Relaxed structures from a DFT study of Al(CH2CHCH2)(N(CH3)2)2 adsorbed on Al/Co-terminated CoAl(110)

They can include metastable forms and reference structures, such as a clean host or a free molecule. Learned potentials proposed many of the starting structures, and made any amorphous part.

A slab (Al57C7Co56H17N2), relaxed in rev-vdW-DF2 with the first 56 atoms held:
139
Lattice="13.9062 0 0 -4.6354 11.472 0 0 0 25" pbc="T T F"
Al 0 0 6
Al 6.953 0 6
Co 4.635 0.819 6
Co 11.589 0.819 6
Al 2.318 1.639 6
Al 9.271 1.639 6
Co 0 2.458 6
Co 6.953 2.458 6
Al 4.635 3.278 6
Al 11.589 3.278 6
Co 2.318 4.097 6
Co 9.271 4.097 6
Al 0 4.917 6
Al 6.953 4.917 6
Co -2.318 5.736 6
Co 4.635 5.736 6
Al 2.318 6.555 6
Al 9.271 6.555 6
Co 0 7.375 6
Co 6.953 7.375 6
Al -2.318 8.194 6
Al 4.635 8.194 6
Co 2.318 9.014 6
Co 9.271 9.014 6
Al 0 9.833 6
Al 6.953 9.833 6
Co -2.318 10.653 6
Co 4.635 10.653 6
Al 3.477 0 8.007
Al 10.43 0 8.007
Co 1.159 0.819 8.007
Co 8.112 0.819 8.007
Al 5.794 1.639 8.007
Al 12.747 1.639 8.007
Co 3.477 2.458 8.007
Co 10.43 2.458 8.007
Al 1.159 3.278 8.007
Al 8.112 3.278 8.007
Co -1.159 4.097 8.007
Co 5.794 4.097 8.007
Al 3.477 4.917 8.007
Al 10.43 4.917 8.007
Co 1.159 5.736 8.007
Co 8.112 5.736 8.007
Al -1.159 6.555 8.007
Al 5.794 6.555 8.007
Co 3.477 7.375 8.007
Co 10.43 7.375 8.007
Al 1.159 8.194 8.007
Al 8.112 8.194 8.007
Co -1.159 9.014 8.007
Co 5.794 9.014 8.007
Al -3.477 9.833 8.007
Al 3.477 9.833 8.007
Co 1.159 10.653 8.007
Co 8.112 10.653 8.007
Al 6.954 0 10.011
Al 13.893 0.006 9.994
Co 4.643 0.815 9.99
Co 11.575 0.817 9.981
Al 2.327 1.642 9.988
Al 9.264 1.636 10.012
Co -0.018 2.48 9.993
Co 6.956 2.461 9.991
Al 4.648 3.275 10.01
Al 11.594 3.278 10.043
Co 2.316 4.118 9.998
Co 9.275 4.097 9.985
Al 6.957 4.918 10.007
Co -2.307 5.722 10.015
Co 4.639 5.743 9.979
Al 2.314 6.553 10.044
Al 9.271 6.559 10.036
Co 0.002 7.372 10.025
Co 6.956 7.371 9.993
Al -2.325 8.205 10.011
Al 4.638 8.197 10.014
Co 2.313 9.012 9.989
Co 9.27 8.998 9.995
Al -0.01 9.834 10.049
Al 6.944 9.827 10.006
Co -2.309 10.649 9.992
Co 4.632 10.651 9.99
Al 0.01 4.908 10.082
Co 8.102 0.817 11.94
Co 1.169 0.852 11.892
Co 3.478 2.446 11.922
Co 10.409 2.439 11.936
Co 5.82 4.106 11.936
Co 8.094 5.723 11.945
Co 3.494 7.386 11.937
Co 5.8 9.012 11.942
Co 8.079 10.637 11.927
Al 12.74 1.577 12.044
Al 1.183 3.258 12.01
Al 3.544 4.897 12.045
Al 10.392 4.923 12.045
Al -1.142 6.541 11.977
Co 10.482 7.421 12.032
Al -3.537 9.93 12.007
Co 1.18 10.677 11.95
Al 3.475 0 12.09
Al 5.794 1.656 12.138
Al 8.107 3.265 12.132
Al 5.799 6.563 12.13
Al 1.156 8.241 12.057
Al 8.112 8.189 12.121
Co -1.262 8.959 12.101
Al 3.491 9.841 12.129
Al 5.774 11.462 12.139
Co -1.193 4.04 12.207
Co 1.233 5.747 12.205
H 10.664 7.635 13.72
C -2.093 7.91 13.734
C -1.946 9.34 13.959
Al -0.304 5.356 14.119
H -2.872 9.913 14.162
N -1.198 3.722 14.381
N 1.541 5.63 14.379
H 0.472 2.389 14.533
H 2.173 3.588 14.534
H -1.156 9.669 14.646
H 10.762 2.905 14.672
H 10.821 4.685 14.679
C -1.384 6.952 14.706
H 3.018 7.137 14.671
H 1.345 7.74 14.674
H 12.8 1.632 14.809
H 3.456 4.779 14.801
C -0.52 2.557 14.973
C 11.363 3.779 14.985
C 2.382 4.574 14.97
C 1.983 6.902 14.983
H -0.69 7.559 15.312
H -2.149 6.576 15.412
H -0.412 2.693 16.067
H 11.438 3.775 16.091
H 2.219 4.526 16.065
H 1.959 6.832 16.089

A slab (Al57C7Co56H17N2), relaxed in rev-vdW-DF2 with the first 56 atoms held:
139
Lattice="13.9062 0 0 -4.6354 11.472 0 0 0 25" pbc="T T F"
Al 0 0 6
Al 6.953 0 6
Co 4.635 0.819 6
Co 11.589 0.819 6
Al 2.318 1.639 6
Al 9.271 1.639 6
Co 0 2.458 6
Co 6.953 2.458 6
Al 4.635 3.278 6
Al 11.589 3.278 6
Co 2.318 4.097 6
Co 9.271 4.097 6
Al 0 4.917 6
Al 6.953 4.917 6
Co -2.318 5.736 6
Co 4.635 5.736 6
Al 2.318 6.555 6
Al 9.271 6.555 6
Co 0 7.375 6
Co 6.953 7.375 6
Al -2.318 8.194 6
Al 4.635 8.194 6
Co 2.318 9.014 6
Co 9.271 9.014 6
Al 0 9.833 6
Al 6.953 9.833 6
Co -2.318 10.653 6
Co 4.635 10.653 6
Al 3.477 0 8.007
Al 10.43 0 8.007
Co 1.159 0.819 8.007
Co 8.112 0.819 8.007
Al 5.794 1.639 8.007
Al 12.747 1.639 8.007
Co 3.477 2.458 8.007
Co 10.43 2.458 8.007
Al 1.159 3.278 8.007
Al 8.112 3.278 8.007
Co -1.159 4.097 8.007
Co 5.794 4.097 8.007
Al 3.477 4.917 8.007
Al 10.43 4.917 8.007
Co 1.159 5.736 8.007
Co 8.112 5.736 8.007
Al -1.159 6.555 8.007
Al 5.794 6.555 8.007
Co 3.477 7.375 8.007
Co 10.43 7.375 8.007
Al 1.159 8.194 8.007
Al 8.112 8.194 8.007
Co -1.159 9.014 8.007
Co 5.794 9.014 8.007
Al -3.477 9.833 8.007
Al 3.477 9.833 8.007
Co 1.159 10.653 8.007
Co 8.112 10.653 8.007
Al 13.901 0.003 10.025
Co 4.647 0.83 9.992
Co 11.588 0.812 10.002
Al 2.295 1.618 10.012
Al 9.259 1.636 10.013
Co 6.939 2.445 10.013
Co 0.001 2.451 9.992
Al 4.649 3.288 9.98
Al 11.575 3.292 10.01
Co 2.334 4.098 9.993
Co 9.263 4.1 9.999
Al 0.007 4.924 9.995
Al 6.95 4.92 10.014
Co -2.319 5.74 9.992
Co 4.623 5.73 10.009
Al 2.321 6.547 10.019
Al 9.269 6.556 10.011
Co 0.006 7.38 9.985
Co 6.956 7.385 10.005
Al -2.307 8.185 10.01
Al 4.639 8.187 10.022
Co 2.327 9.006 9.987
Co 9.27 9.027 10.009
Al 0.008 9.837 9.996
Co 4.644 10.645 9.999
Co -2.334 10.657 9.997
Al 2.318 11.469 10.018
Al 6.966 9.842 10.059
Co 8.086 0.824 11.942
Co 3.502 2.468 11.853
Co 10.388 2.467 11.935
Co -1.141 4.139 11.917
Co 5.755 4.08 11.905
Co 1.16 5.722 11.925
Co 8.117 5.744 11.942
Co 3.479 7.327 11.948
Co 10.421 7.366 11.933
Co -1.121 9.023 11.921
Co 1.161 10.644 11.92
Al 3.495 0.018 12.038
Al 12.685 1.742 12.023
Al 1.178 3.266 12.045
Co 5.789 9.002 11.961
Al 10.422 0.004 12.128
Co 1.108 0.782 12.104
Al 8.073 3.281 12.112
Al 10.434 4.915 12.134
Al 5.783 6.523 12.12
Al -1.154 6.579 12.125
Al 1.176 8.18 12.119
Al 8.119 8.208 12.123
Al -3.401 9.778 12.064
Al 3.47 9.817 12.118
Co 8.189 10.748 12.065
Al 5.758 1.612 12.525
Al 3.422 4.859 12.576
C -4.23 11.225 13.729
H 8.54 11.062 13.854
C 0.884 1.071 14.149
Al 3.579 2.466 14.195
H -3.703 10.391 14.234
H 0.091 1.796 14.381
N 5.391 1.721 14.573
N 3.357 4.401 14.617
H 6.526 3.514 14.728
H 1.243 4.098 14.729
H 0.088 11.168 14.704
H 5.342 5.127 14.863
C 2.125 1.255 14.991
H 2.632 0.278 15.097
C 5.381 0.399 15.237
H 7.38 2.047 15.248
H 1.785 5.719 15.205
H 1.761 11.435 15.228
C 6.399 2.556 15.254
C 2.043 4.647 15.251
C 4.366 5.176 15.365
H 4.07 6.24 15.405
H 1.833 1.573 16.01
H 5.042 0.481 16.286
H 6.12 2.756 16.304
H 2.051 4.327 16.31
H 4.477 4.809 16.402

A slab (Al57C7Co56H17N2), relaxed in rev-vdW-DF2 with the first 56 atoms held:
139
Lattice="13.9062 0 0 -4.6354 11.472 0 0 0 25" pbc="T T F"
Al 0 0 6
Al 6.953 0 6
Co 4.635 0.819 6
Co 11.589 0.819 6
Al 2.318 1.639 6
Al 9.271 1.639 6
Co 0 2.458 6
Co 6.953 2.458 6
Al 4.635 3.278 6
Al 11.589 3.278 6
Co 2.318 4.097 6
Co 9.271 4.097 6
Al 0 4.917 6
Al 6.953 4.917 6
Co -2.318 5.736 6
Co 4.635 5.736 6
Al 2.318 6.555 6
Al 9.271 6.555 6
Co 0 7.375 6
Co 6.953 7.375 6
Al -2.318 8.194 6
Al 4.635 8.194 6
Co 2.318 9.014 6
Co 9.271 9.014 6
Al 0 9.833 6
Al 6.953 9.833 6
Co -2.318 10.653 6
Co 4.635 10.653 6
Al 3.477 0 8.007
Al 10.43 0 8.007
Co 1.159 0.819 8.007
Co 8.112 0.819 8.007
Al 5.794 1.639 8.007
Al 12.747 1.639 8.007
Co 3.477 2.458 8.007
Co 10.43 2.458 8.007
Al 1.159 3.278 8.007
Al 8.112 3.278 8.007
Co -1.159 4.097 8.007
Co 5.794 4.097 8.007
Al 3.477 4.917 8.007
Al 10.43 4.917 8.007
Co 1.159 5.736 8.007
Co 8.112 5.736 8.007
Al -1.159 6.555 8.007
Al 5.794 6.555 8.007
Co 3.477 7.375 8.007
Co 10.43 7.375 8.007
Al 1.159 8.194 8.007
Al 8.112 8.194 8.007
Co -1.159 9.014 8.007
Co 5.794 9.014 8.007
Al -3.477 9.833 8.007
Al 3.477 9.833 8.007
Co 1.159 10.653 8.007
Co 8.112 10.653 8.007
Al 0.011 0.003 10.009
Co 4.64 0.825 9.991
Co 11.585 0.843 10.001
Al 2.323 1.643 10.01
Co 6.959 2.44 10.012
Co 0 2.466 9.983
Co 2.323 4.091 9.993
Co 9.284 4.09 10.007
Al 0.001 4.917 10.014
Al 6.948 4.92 10.013
Co -2.319 5.735 9.986
Co 4.643 5.718 10.005
Al 2.306 6.548 10.001
Al 9.267 6.563 10.029
Co -0.005 7.373 9.989
Co 6.957 7.367 9.997
Al -2.317 8.197 10.01
Al 4.622 8.195 9.995
Co 2.3 9.011 9.976
Co 9.277 9.016 9.988
Al -0.009 9.833 10.013
Al 6.963 9.833 9.994
Co -2.316 10.658 9.99
Co 4.624 10.666 9.995
Al 2.321 11.468 10.036
Al 9.281 1.623 10.078
Al 4.643 3.288 10.057
Al 11.584 3.274 10.054
Co 1.178 0.832 11.937
Al 8.131 3.249 11.939
Co -1.147 4.116 11.946
Co 1.155 5.74 11.94
Co 3.428 7.352 11.917
Co 10.44 7.405 11.94
Co -1.173 9.014 11.94
Co 5.806 9.027 11.901
Co 1.138 10.643 11.933
Co 8.118 10.661 11.922
Co 3.455 2.452 11.957
Co 8.073 5.708 12.016
Al 5.717 6.637 12.029
Al 3.47 9.755 12.028
Al 5.822 11.449 12.012
Al 12.799 1.635 12.062
Al 5.764 1.665 12.066
Al 1.157 3.289 12.132
Co 5.899 4.162 12.138
Al 3.467 4.91 12.106
Al 10.433 4.964 12.055
Al -1.154 6.569 12.133
Al 1.132 8.189 12.132
Al 8.112 8.219 12.092
Al -3.476 9.854 12.135
Al -1.166 11.464 12.13
Co 8.069 0.729 12.18
Co 10.463 2.472 12.248
C 6.669 5.388 13.614
H 7.793 5.687 13.744
Al 8.801 2.025 14.138
H 6.077 6.2 14.099
C 6.402 4.067 14.168
N 8.08 0.293 14.339
N 10.635 2.411 14.396
H 5.235 10.593 14.483
H 11.446 0.437 14.571
H 1.58 10.753 14.572
H 6.104 1.054 14.656
H 5.423 3.97 14.652
H 10.239 4.495 14.677
H 11.962 4.04 14.757
H 3.74 9.685 14.751
C 6.73 0.195 14.928
H 12.604 1.743 14.872
C 7.516 3.361 14.929
C 4.231 10.663 14.922
C 11.551 1.436 15.013
C 10.938 3.717 15.018
H 8.13 4.134 15.427
H 7.056 2.779 15.747
H 6.796 0.147 16.033
H 4.325 10.802 16.016
H 11.364 1.369 16.103
H 10.863 3.644 16.121

A slab (Al57C7Co56H17N2), relaxed in rev-vdW-DF2 with the first 56 atoms held:
139
Lattice="13.9062 0 0 -4.6354 11.472 0 0 0 25" pbc="T T F"
Al 0 0 6
Al 6.953 0 6
Co 4.635 0.819 6
Co 11.589 0.819 6
Al 2.318 1.639 6
Al 9.271 1.639 6
Co 0 2.458 6
Co 6.953 2.458 6
Al 4.635 3.278 6
Al 11.589 3.278 6
Co 2.318 4.097 6
Co 9.271 4.097 6
Al 0 4.917 6
Al 6.953 4.917 6
Co -2.318 5.736 6
Co 4.635 5.736 6
Al 2.318 6.555 6
Al 9.271 6.555 6
Co 0 7.375 6
Co 6.953 7.375 6
Al -2.318 8.194 6
Al 4.635 8.194 6
Co 2.318 9.014 6
Co 9.271 9.014 6
Al 0 9.833 6
Al 6.953 9.833 6
Co -2.318 10.653 6
Co 4.635 10.653 6
Al 3.477 0 8.007
Al 10.43 0 8.007
Co 1.159 0.819 8.007
Co 8.112 0.819 8.007
Al 5.794 1.639 8.007
Al 12.747 1.639 8.007
Co 3.477 2.458 8.007
Co 10.43 2.458 8.007
Al 1.159 3.278 8.007
Al 8.112 3.278 8.007
Co -1.159 4.097 8.007
Co 5.794 4.097 8.007
Al 3.477 4.917 8.007
Al 10.43 4.917 8.007
Co 1.159 5.736 8.007
Co 8.112 5.736 8.007
Al -1.159 6.555 8.007
Al 5.794 6.555 8.007
Co 3.477 7.375 8.007
Co 10.43 7.375 8.007
Al 1.159 8.194 8.007
Al 8.112 8.194 8.007
Co -1.159 9.014 8.007
Co 5.794 9.014 8.007
Al -3.477 9.833 8.007
Al 3.477 9.833 8.007
Co 1.159 10.653 8.007
Co 8.112 10.653 8.007
Al 6.953 0.006 10.007
Al 13.902 0 10.012
Co 4.637 0.817 9.987
Co 11.59 0.822 9.993
Al 2.319 1.627 10.003
Al 9.277 1.642 10.016
Co 0 2.462 9.983
Co 6.964 2.457 9.993
Al 4.648 3.266 10
Al 11.591 3.282 10.005
Co 2.309 4.107 9.99
Co 9.273 4.098 9.991
Al 6.957 4.915 10.007
Co -2.297 5.747 10.021
Co 4.63 5.752 9.996
Al 9.264 6.553 9.996
Co -0.004 7.347 10.04
Co 6.942 7.378 9.992
Al -2.322 8.195 10.016
Al 4.629 8.194 10.03
Co 2.327 8.993 10.001
Co 9.261 9.018 9.986
Al -0.001 9.838 9.997
Al 6.952 9.836 10.017
Co -2.324 10.652 9.988
Co 4.637 10.653 9.988
Al 0.012 4.931 10.062
Al 2.311 6.55 10.068
Co 1.157 0.799 11.936
Co 8.113 0.836 11.936
Co 3.483 2.431 11.916
Co 10.451 2.471 11.937
Co 5.814 4.087 11.923
Co 8.107 5.745 11.933
Co 10.376 7.384 11.902
Co -1.155 9.041 11.912
Co 5.787 9.03 11.937
Co 1.154 10.671 11.923
Co 8.111 10.658 11.945
Al 1.175 3.231 12.039
Co -1.143 4.098 11.959
Al 3.523 4.838 12.007
Al 1.136 8.244 12.049
Al 10.432 0.015 12.125
Al 5.797 1.642 12.136
Al 12.755 1.645 12.135
Al 8.127 3.288 12.134
Al 10.434 4.916 12.088
Al 5.792 6.533 12.1
Co 3.477 7.378 12.104
Al 8.092 8.201 12.127
Al -3.48 9.825 12.12
Al 3.458 9.878 12.062
Al -1.158 11.47 12.132
Co 1.207 5.726 12.194
Al -1.257 6.632 12.396
C 2.656 7.205 14.002
Al -0.127 4.874 14.054
C 4.09 7.271 14.064
C 1.92 5.92 14.196
H 2.634 5.118 14.447
H 4.614 6.377 14.43
H 2.125 8.102 14.353
H 4.538 8.198 14.436
N -1.274 6.386 14.487
H 10.904 5.14 14.646
H 0.149 7.955 14.74
H 1.145 1.795 14.941
H 10.605 6.872 14.947
H 2.15 3.252 15.124
H 1.298 6.029 15.117
C 11.329 6.05 15.095
C -0.754 7.556 15.218
H -1.502 8.369 15.208
H 12.641 1.919 15.36
N 0.064 3.591 15.352
C 1.241 2.757 15.497
H 11.887 3.483 15.75
C -1.102 2.893 15.873
H 11.445 5.873 16.18
H -0.527 7.302 16.27
H 1.408 2.499 16.562
H -0.974 2.673 16.95
